Relaxed structures from a DFT study of gaseous InOF; name: fluorooxoindium

They can include metastable forms and fragments. An ion may have rearranged or come apart. Learned potentials proposed many of the starting structures.

The neutral form of InOF (1 F, 1 In and 1 O atoms, singlet), relaxed in ωB97X-D3(BJ):
3
pbc="F F F"
In 0.026 -0.003 0.009
O 1.728 -0.158 0.635
F -1.754 0.161 -0.644

The cation of InOF (1 F, 1 In and 1 O atoms, charge +1, doublet), relaxed in ωB97X-D3(BJ):
3
pbc="F F F"
In -0.024 0.003 -0.01
O 1.757 -0.216 0.692
F -1.733 0.212 -0.682

The anion of InOF (1 F, 1 In and 1 O atoms, charge -1, doublet), relaxed in ωB97X-D3(BJ):
3
pbc="F F F"
In -0.036 -0.691 0.041
O 1.636 0.19 0.576
F -1.6 0.501 -0.617
